Relaxed structures from a DFT study of W at the Σ3 (110) twist grain boundary in bcc Mo

They can include metastable forms and reference structures, such as a clean host or a free molecule. Learned potentials proposed many of the starting structures, and made any amorphous part.

A periodic cell (Mo155W), relaxed in r2SCAN with the first 24 atoms held:
156
Lattice="7.7178 5.4573 0 -7.7178 5.4573 0 -1.2939 -1.0299 29.1011" pbc="T T T"
Mo -3.859 4.106 0.008
Mo 3.859 4.106 0.008
Mo -3.859 6.834 0.008
Mo 3.859 6.834 0.008
Mo -1.278 2.285 0.075
Mo 1.276 3.164 0.08
Mo -1.278 5.014 0.075
Mo 6.44 5.014 0.075
Mo -6.442 5.892 0.08
Mo 1.276 5.893 0.08
Mo -1.278 7.742 0.075
Mo 1.276 8.621 0.08
Mo -3.873 1.317 26.81
Mo 1.288 2.204 26.816
Mo -3.873 4.046 26.81
Mo 3.845 4.046 26.81
Mo -6.43 4.932 26.816
Mo 1.288 4.933 26.816
Mo -3.873 6.774 26.81
Mo 1.288 7.661 26.816
Mo -1.293 0.379 26.88
Mo -1.293 3.108 26.88
Mo -1.293 5.836 26.88
Mo -1.293 8.565 26.88
Mo 0 1.361 2.286
Mo 2.575 2.276 2.272
Mo -2.573 3.18 2.272
Mo 0 4.09 2.286
Mo -5.143 5.005 2.272
Mo 2.575 5.005 2.272
Mo -2.574 5.908 2.272
Mo 5.144 5.908 2.273
Mo 0 6.818 2.286
Mo 2.575 7.733 2.273
Mo -2.574 8.637 2.272
Mo 0 9.547 2.286
Mo -1.288 2.275 4.501
Mo 1.288 3.179 4.5
Mo -3.859 4.091 4.495
Mo 3.859 4.091 4.495
Mo -1.288 5.003 4.501
Mo 6.43 5.003 4.501
Mo -6.43 5.907 4.5
Mo 1.288 5.907 4.5
Mo -3.859 6.82 4.495
Mo 3.859 6.82 4.495
Mo -1.288 7.732 4.501
Mo 1.288 8.636 4.5
Mo -0.001 1.362 6.729
Mo 2.575 2.271 6.73
Mo -2.576 3.182 6.728
Mo -0.001 4.091 6.729
Mo -5.143 5 6.73
Mo 2.575 4.999 6.73
Mo -2.576 5.911 6.728
Mo 5.142 5.911 6.728
Mo -0.001 6.82 6.729
Mo 2.575 7.728 6.73
Mo -2.576 8.64 6.728
Mo -0.001 9.548 6.729
Mo -1.289 2.275 8.959
Mo 1.286 3.178 8.958
Mo -3.86 4.091 8.964
Mo 3.857 4.091 8.964
Mo -1.289 5.003 8.959
Mo 6.429 5.003 8.959
Mo -6.431 5.907 8.957
Mo 1.286 5.907 8.958
Mo -3.86 6.819 8.963
Mo 3.858 6.819 8.963
Mo -1.289 7.732 8.959
Mo 1.286 8.636 8.957
Mo -0.002 1.363 11.173
Mo 2.572 2.273 11.187
Mo -2.576 3.178 11.186
Mo -0.001 4.092 11.173
Mo -5.146 5.002 11.186
Mo 2.572 5.002 11.187
Mo -2.576 5.907 11.186
Mo 5.142 5.907 11.186
Mo -0.001 6.821 11.173
Mo 2.572 7.73 11.186
Mo -2.576 8.635 11.186
Mo -0.001 9.549 11.172
Mo -1.276 2.291 13.38
Mo 1.276 3.166 13.384
Mo -3.859 4.077 13.449
Mo 3.858 4.078 13.45
Mo -1.277 5.019 13.379
Mo 6.439 5.02 13.378
Mo -6.443 5.895 13.383
Mo 1.276 5.896 13.384
Mo -1.277 7.749 13.38
Mo 1.277 8.624 13.383
Mo -3.859 6.806 13.45
Mo 3.857 6.807 13.451
Mo -0.003 1.311 15.681
Mo -2.584 2.216 15.744
Mo -0.004 4.042 15.681
Mo -2.584 4.945 15.743
Mo 5.132 4.945 15.743
Mo -5.138 5.836 15.747
Mo -0.004 6.769 15.68
Mo -2.584 7.674 15.744
Mo -0.005 9.5 15.68
Mo -5.142 3.106 15.751
Mo 2.577 3.107 15.75
Mo 2.576 5.834 15.751
Mo -1.291 0.39 17.944
Mo 1.28 2.215 17.943
Mo -1.289 3.119 17.943
W -6.438 4.943 17.942
Mo 1.28 4.944 17.943
Mo -1.289 5.846 17.943
Mo 1.279 7.67 17.943
Mo -1.288 8.576 17.943
Mo -3.86 4.027 17.954
Mo 3.855 4.027 17.954
Mo -3.862 6.756 17.954
Mo 3.856 6.756 17.954
Mo -0.005 1.3 20.159
Mo -2.574 2.214 20.167
Mo -5.152 3.118 20.164
Mo 2.567 3.118 20.166
Mo -0.006 4.03 20.16
Mo -2.574 4.942 20.167
Mo 5.142 4.942 20.167
Mo -5.15 5.846 20.167
Mo 2.566 5.846 20.165
Mo -0.007 6.757 20.16
Mo -2.575 7.671 20.166
Mo -0.007 9.487 20.162
Mo -1.291 0.391 22.402
Mo -3.863 1.304 22.395
Mo 1.278 2.207 22.395
Mo -1.291 3.119 22.401
Mo -3.863 4.032 22.396
Mo 3.855 4.032 22.396
Mo -6.44 4.936 22.397
Mo 1.278 4.936 22.395
Mo -1.291 5.848 22.402
Mo -3.862 6.762 22.397
Mo 1.278 7.664 22.395
Mo -1.291 8.576 22.402
Mo -0.008 1.304 24.618
Mo -2.576 2.206 24.618
Mo -5.153 3.121 24.607
Mo 2.565 3.122 24.607
Mo -7.726 4.032 24.618
Mo -0.008 4.032 24.618
Mo -2.577 4.935 24.617
Mo 5.141 4.935 24.617
Mo -5.153 5.851 24.607
Mo 2.565 5.85 24.607
Mo -0.008 6.761 24.617
Mo -2.576 7.664 24.619

A periodic cell (Mo155W), relaxed in r2SCAN with the first 24 atoms held:
156
Lattice="7.7178 5.4573 0 -7.7178 5.4573 0 -1.2939 -1.0299 29.1011" pbc="T T T"
Mo -3.859 4.106 0.008
Mo 3.859 4.106 0.008
Mo -3.859 6.834 0.008
Mo 3.859 6.834 0.008
Mo -1.278 2.285 0.075
Mo 1.276 3.164 0.08
Mo -1.278 5.014 0.075
Mo 6.44 5.014 0.075
Mo -6.442 5.892 0.08
Mo 1.276 5.893 0.08
Mo -1.278 7.742 0.075
Mo 1.276 8.621 0.08
Mo -3.873 1.317 26.81
Mo 1.288 2.204 26.816
Mo -3.873 4.046 26.81
Mo 3.845 4.046 26.81
Mo -6.43 4.932 26.816
Mo 1.288 4.933 26.816
Mo -3.873 6.774 26.81
Mo 1.288 7.661 26.816
Mo -1.293 0.379 26.88
Mo -1.293 3.108 26.88
Mo -1.293 5.836 26.88
Mo -1.293 8.565 26.88
Mo 0 1.36 2.286
Mo 2.575 2.275 2.272
Mo -2.573 3.179 2.272
Mo 0 4.089 2.286
Mo -5.143 5.004 2.272
Mo 2.575 5.004 2.272
Mo -2.573 5.908 2.272
Mo 5.145 5.907 2.272
Mo 0.001 6.817 2.286
Mo 2.575 7.732 2.272
Mo -2.573 8.636 2.272
Mo 0 9.546 2.286
Mo -1.287 2.273 4.501
Mo 1.288 3.177 4.5
Mo -3.858 4.09 4.495
Mo 3.86 4.09 4.495
Mo -1.287 5.002 4.501
Mo 6.431 5.002 4.501
Mo -6.429 5.906 4.5
Mo 1.288 5.906 4.5
Mo -3.858 6.818 4.495
Mo 3.86 6.818 4.495
Mo -1.287 7.73 4.501
Mo 1.288 8.634 4.5
Mo 0 1.36 6.729
Mo 2.576 2.268 6.73
Mo -2.575 3.18 6.728
Mo 0 4.088 6.729
Mo -5.142 4.997 6.73
Mo 2.576 4.997 6.73
Mo -2.575 5.908 6.728
Mo 5.142 5.908 6.728
Mo 0 6.817 6.729
Mo 2.576 7.726 6.73
Mo -2.575 8.637 6.728
Mo 0 9.546 6.729
Mo -1.288 2.271 8.958
Mo 1.287 3.175 8.957
Mo -3.859 4.087 8.963
Mo 3.859 4.087 8.964
Mo -1.288 5 8.958
Mo 6.43 5 8.958
Mo -6.43 5.904 8.957
Mo 1.288 5.904 8.957
Mo -3.859 6.816 8.963
Mo 3.859 6.816 8.963
Mo -1.288 7.729 8.958
Mo 1.287 8.632 8.957
Mo 0 1.359 11.173
Mo 2.574 2.269 11.187
Mo -2.573 3.173 11.184
Mo 0.001 4.088 11.172
Mo -5.145 4.998 11.184
Mo 2.574 4.998 11.186
Mo -2.575 5.903 11.185
Mo 5.143 5.902 11.186
Mo 0 6.816 11.172
Mo 2.574 7.727 11.187
Mo -2.575 8.631 11.186
Mo 0 9.545 11.172
Mo -1.274 2.283 13.378
Mo 1.279 3.161 13.383
Mo -3.858 4.074 13.45
Mo -1.273 5.013 13.377
Mo 6.442 5.014 13.38
Mo -6.439 5.889 13.382
Mo 1.278 5.89 13.384
Mo 3.859 6.802 13.449
Mo -1.276 7.745 13.379
Mo 1.276 8.619 13.384
Mo 3.859 4.073 13.45
Mo -3.856 6.801 13.452
Mo -0.004 1.314 15.68
Mo -2.585 2.222 15.744
Mo -5.141 3.11 15.75
Mo -0.004 4.044 15.684
W -2.585 4.95 15.745
Mo 5.133 4.951 15.745
Mo -0.006 6.772 15.679
Mo -2.584 7.679 15.745
Mo -0.004 9.501 15.68
Mo 2.576 3.11 15.75
Mo -5.144 5.84 15.752
Mo 2.576 5.838 15.75
Mo -1.288 0.392 17.943
Mo 1.28 2.218 17.945
Mo -1.288 3.121 17.943
Mo -6.439 4.947 17.944
Mo 1.281 4.946 17.944
Mo -1.288 5.85 17.947
Mo 1.28 7.675 17.944
Mo -1.288 8.579 17.944
Mo -3.863 4.031 17.958
Mo 3.856 4.031 17.954
Mo -3.862 6.76 17.954
Mo 3.856 6.759 17.955
Mo -0.006 1.304 20.159
Mo -2.574 2.216 20.167
Mo -5.152 3.119 20.166
Mo 2.567 3.119 20.166
Mo -0.006 4.033 20.161
Mo -2.574 4.945 20.168
Mo 5.143 4.945 20.166
Mo -5.152 5.849 20.167
Mo 2.566 5.849 20.166
Mo -0.005 6.762 20.161
Mo -2.575 7.674 20.167
Mo -0.006 9.49 20.16
Mo -1.291 0.392 22.402
Mo -3.863 1.305 22.396
Mo 1.278 2.209 22.395
Mo -1.291 3.121 22.402
Mo -3.863 4.034 22.397
Mo 3.855 4.034 22.396
Mo -6.44 4.938 22.395
Mo 1.278 4.937 22.395
Mo -1.291 5.85 22.402
Mo -3.863 6.763 22.396
Mo 1.278 7.666 22.396
Mo -1.291 8.579 22.402
Mo -0.008 1.304 24.618
Mo -2.576 2.207 24.618
Mo -5.153 3.122 24.607
Mo 2.565 3.123 24.607
Mo -7.726 4.033 24.618
Mo -0.008 4.033 24.618
Mo -2.577 4.936 24.618
Mo 5.141 4.936 24.618
Mo -5.153 5.851 24.607
Mo 2.565 5.851 24.607
Mo -0.008 6.762 24.618
Mo -2.577 7.665 24.618

A slab (Mo155W), relaxed in r2SCAN with the first 24 atoms held:
156
Lattice="7.7178 5.4573 0 -7.7178 5.4573 0 0 0 39.62" pbc="T T F"
Mo 1.286 2.173 17.513
Mo -3.873 4.019 17.513
Mo 3.845 4.019 17.513
Mo -6.432 4.901 17.513
Mo 1.286 4.902 17.513
Mo -3.873 6.747 17.513
Mo 3.845 6.748 17.513
Mo 1.286 7.63 17.513
Mo -1.294 3.096 17.575
Mo -1.294 5.824 17.575
Mo 6.424 5.825 17.575
Mo -1.294 8.553 17.575
Mo 2.565 3.096 19.814
Mo -5.153 5.824 19.814
Mo 2.565 5.825 19.814
Mo 2.565 8.553 19.814
Mo -0.017 2.171 19.882
Mo -2.57 4.021 19.882
Mo 5.148 4.021 19.882
Mo -0.017 4.9 19.882
Mo -2.57 6.75 19.882
Mo 5.148 6.75 19.882
Mo -0.017 7.628 19.882
Mo -0.017 10.357 19.882
Mo -0.009 1.278 6.5
Mo -2.581 2.185 6.5
Mo 2.564 3.096 6.501
Mo -0.009 4.007 6.5
Mo -2.581 4.914 6.5
Mo 5.137 4.913 6.5
Mo -5.154 5.824 6.501
Mo 2.564 5.824 6.501
Mo -0.009 6.736 6.5
Mo -2.581 7.642 6.5
Mo 2.564 8.553 6.501
Mo -0.009 9.464 6.5
Mo 1.278 2.186 8.619
Mo -1.295 3.096 8.621
Mo -3.867 4.005 8.619
Mo 3.851 4.005 8.619
Mo -6.44 4.915 8.619
Mo 1.278 4.915 8.619
Mo -1.295 5.825 8.621
Mo 6.423 5.824 8.621
Mo -3.867 6.734 8.619
Mo 3.85 6.734 8.619
Mo 1.278 7.644 8.619
Mo -1.295 8.553 8.621
Mo -0.009 1.276 10.858
Mo -2.58 2.186 10.858
Mo 2.564 3.096 10.859
Mo -0.009 4.005 10.858
Mo -2.58 4.915 10.858
Mo 5.138 4.915 10.858
Mo -5.153 5.824 10.859
Mo 2.564 5.824 10.859
Mo -0.009 6.734 10.858
Mo -2.58 7.644 10.858
Mo 2.564 8.553 10.859
Mo -0.01 9.462 10.858
Mo 1.277 2.183 13.09
Mo -1.294 3.096 13.097
Mo -3.865 4.008 13.09
Mo 3.853 4.008 13.09
Mo -6.441 4.912 13.09
Mo 1.277 4.912 13.09
Mo -1.294 5.825 13.097
Mo 6.424 5.824 13.097
Mo -3.865 6.737 13.09
Mo 3.853 6.737 13.09
Mo 1.277 7.641 13.09
Mo -1.294 8.553 13.097
Mo -0.009 1.279 15.316
Mo -2.578 2.184 15.316
Mo 2.565 3.096 15.304
Mo -0.009 4.008 15.316
Mo -2.578 4.913 15.316
Mo 5.139 4.913 15.316
Mo -5.153 5.825 15.304
Mo 2.565 5.824 15.304
Mo -0.009 6.736 15.316
Mo -2.579 7.641 15.316
Mo 2.565 8.553 15.304
Mo -0.009 9.465 15.316
Mo 1.281 1.279 22.078
Mo -1.293 3.096 22.089
Mo 1.281 4.008 22.078
Mo -3.868 4.913 22.077
Mo 3.849 4.912 22.078
Mo -1.294 5.825 22.089
Mo 6.424 5.825 22.089
Mo 1.281 6.737 22.078
Mo -3.868 7.641 22.078
Mo 3.85 7.641 22.078
Mo -1.294 8.553 22.089
Mo 1.281 9.465 22.078
Mo -0.005 2.183 24.305
Mo 2.565 3.096 24.299
Mo -2.581 4.008 24.305
Mo 5.136 4.008 24.305
Mo -0.006 4.912 24.305
Mo -5.152 5.825 24.299
Mo 2.565 5.824 24.299
Mo -2.581 6.737 24.305
Mo 5.136 6.737 24.305
Mo -0.006 7.641 24.305
Mo 2.566 8.553 24.299
Mo -0.005 10.369 24.305
Mo 1.281 1.276 26.535
Mo -1.293 3.095 26.535
Mo 1.281 4.004 26.535
Mo -3.868 4.916 26.535
Mo 3.85 4.915 26.535
Mo -1.293 5.824 26.535
Mo 6.424 5.824 26.534
Mo 1.281 6.733 26.535
Mo -3.867 7.645 26.535
Mo 3.85 7.644 26.534
Mo -1.293 8.553 26.535
Mo 1.281 9.461 26.534
Mo -0.007 2.185 28.765
Mo 2.566 3.095 28.763
Mo -2.58 4.006 28.764
Mo 5.139 4.006 28.765
Mo -0.008 4.914 28.765
Mo -5.151 5.824 28.763
Mo 2.565 5.824 28.763
Mo -2.579 6.734 28.765
Mo 5.138 6.734 28.763
Mo -0.007 7.641 28.764
Mo 2.566 8.553 28.764
Mo -0.006 10.371 28.763
Mo 1.282 1.276 31.007
Mo -1.294 3.096 31.006
Mo 1.28 4.005 31.008
Mo -3.865 4.915 31.008
Mo 3.85 4.914 31.007
Mo -1.293 5.824 31.006
W 6.425 5.824 31.003
Mo 1.279 6.732 31.008
Mo -3.866 7.643 31.008
Mo 3.852 7.642 31.009
Mo -1.292 8.551 31.006
Mo 1.28 9.462 31.009
Mo -0.008 2.181 33.13
Mo 2.567 3.095 33.139
Mo -2.579 4.007 33.133
Mo 5.14 4.008 33.13
Mo -0.006 4.912 33.136
Mo -5.15 5.825 33.134
Mo 2.564 5.822 33.134
Mo -2.579 6.734 33.136
Mo 5.137 6.735 33.142
Mo -0.007 7.64 33.133
Mo 2.566 8.552 33.133
Mo -0.005 10.37 33.142

A slab (Mo155W), relaxed in r2SCAN with the first 24 atoms held:
156
Lattice="7.7178 5.4573 0 -7.7178 5.4573 0 0 0 39.62" pbc="T T F"
Mo 1.286 2.173 17.513
Mo -3.873 4.019 17.513
Mo 3.845 4.019 17.513
Mo -6.432 4.901 17.513
Mo 1.286 4.902 17.513
Mo -3.873 6.747 17.513
Mo 3.845 6.748 17.513
Mo 1.286 7.63 17.513
Mo -1.294 3.096 17.575
Mo -1.294 5.824 17.575
Mo 6.424 5.825 17.575
Mo -1.294 8.553 17.575
Mo 2.565 3.096 19.814
Mo -5.153 5.824 19.814
Mo 2.565 5.825 19.814
Mo 2.565 8.553 19.814
Mo -0.017 2.171 19.882
Mo -2.57 4.021 19.882
Mo 5.148 4.021 19.882
Mo -0.017 4.9 19.882
Mo -2.57 6.75 19.882
Mo 5.148 6.75 19.882
Mo -0.017 7.628 19.882
Mo -0.017 10.357 19.882
Mo -0.008 1.279 6.499
Mo -2.58 2.185 6.499
Mo 2.565 3.096 6.5
Mo -0.008 4.007 6.499
Mo -2.58 4.914 6.499
Mo 5.138 4.914 6.499
Mo -5.153 5.825 6.5
Mo 2.565 5.825 6.5
Mo -0.008 6.736 6.499
Mo -2.58 7.642 6.499
Mo 2.565 8.554 6.5
Mo -0.009 9.464 6.499
Mo 1.279 2.187 8.618
Mo -1.294 3.096 8.62
Mo -3.866 4.006 8.618
Mo 3.851 4.006 8.618
Mo -6.439 4.915 8.618
Mo 1.278 4.915 8.618
Mo -1.294 5.825 8.62
Mo 6.424 5.825 8.62
Mo -3.867 6.735 8.618
Mo 3.851 6.734 8.618
Mo 1.279 7.644 8.618
Mo -1.294 8.554 8.62
Mo -0.009 1.277 10.857
Mo -2.579 2.187 10.857
Mo 2.565 3.096 10.858
Mo -0.009 4.005 10.857
Mo -2.579 4.916 10.857
Mo 5.139 4.916 10.857
Mo -5.153 5.825 10.858
Mo 2.565 5.825 10.858
Mo -0.009 6.734 10.857
Mo -2.579 7.644 10.857
Mo 2.565 8.553 10.858
Mo -0.009 9.463 10.857
Mo 1.277 2.184 13.09
Mo -1.294 3.096 13.096
Mo -3.865 4.008 13.09
Mo 3.853 4.008 13.09
Mo -6.441 4.912 13.09
Mo 1.277 4.912 13.09
Mo -1.294 5.825 13.096
Mo 6.424 5.825 13.096
Mo -3.865 6.737 13.09
Mo 3.853 6.737 13.09
Mo 1.277 7.641 13.09
Mo -1.294 8.553 13.096
Mo -0.009 1.279 15.316
Mo -2.578 2.184 15.315
Mo 2.565 3.096 15.304
Mo -0.009 4.008 15.316
Mo -2.578 4.913 15.315
Mo 5.139 4.913 15.315
Mo -5.153 5.825 15.304
Mo 2.565 5.825 15.304
Mo -0.009 6.736 15.315
Mo -2.578 7.641 15.315
Mo 2.565 8.553 15.304
Mo -0.009 9.465 15.316
Mo 1.281 1.279 22.078
Mo -1.294 3.096 22.09
Mo 1.281 4.008 22.078
Mo -3.868 4.913 22.078
Mo 3.849 4.913 22.078
Mo -1.294 5.825 22.09
Mo 6.424 5.825 22.09
Mo 1.281 6.737 22.078
Mo -3.868 7.641 22.078
Mo 3.849 7.641 22.078
Mo -1.294 8.553 22.09
Mo 1.281 9.465 22.078
Mo -0.006 2.184 24.306
Mo 2.565 3.096 24.299
Mo -2.582 4.008 24.306
Mo 5.136 4.008 24.305
Mo -0.006 4.913 24.306
Mo -5.152 5.825 24.3
Mo 2.565 5.825 24.3
Mo -2.581 6.737 24.306
Mo 5.136 6.737 24.305
Mo -0.006 7.641 24.306
Mo 2.565 8.553 24.299
Mo -0.006 10.37 24.306
Mo 1.281 1.276 26.535
Mo -1.294 3.096 26.535
Mo 1.28 4.005 26.535
Mo -3.868 4.916 26.534
Mo 3.85 4.916 26.536
Mo -1.294 5.825 26.535
Mo 6.424 5.824 26.536
Mo 1.28 6.733 26.536
Mo -3.868 7.645 26.536
Mo 3.849 7.644 26.535
Mo -1.294 8.554 26.536
Mo 1.28 9.462 26.536
Mo -0.007 2.185 28.765
Mo 2.565 3.096 28.765
Mo -2.58 4.006 28.76
Mo 5.138 4.006 28.767
Mo -0.007 4.915 28.765
Mo -5.154 5.825 28.764
Mo 2.565 5.825 28.765
Mo -2.58 6.735 28.765
Mo 5.138 6.734 28.765
Mo -0.008 7.643 28.767
Mo 2.564 8.553 28.764
Mo -0.008 10.372 28.767
Mo 1.279 1.277 31.007
Mo -1.294 3.096 31
Mo 1.279 4.006 31.009
Mo -3.867 4.915 31.001
Mo 3.852 4.915 31.01
Mo -1.293 5.826 31.007
Mo 6.424 5.824 31.008
Mo 1.279 6.734 31.011
Mo -3.867 7.644 31.009
Mo 3.851 7.642 31.008
Mo -1.295 8.553 31.009
Mo 1.278 9.463 31.009
Mo -0.013 2.19 33.136
Mo 2.562 3.093 33.14
W -2.581 4.006 33.119
Mo 5.137 4.006 33.131
Mo -0.016 4.913 33.144
Mo -5.148 5.82 33.137
Mo 2.564 5.823 33.132
Mo -2.578 6.729 33.143
Mo 5.136 6.741 33.142
Mo -0.007 7.645 33.132
Mo 2.573 8.554 33.144
Mo -0.004 10.374 33.139
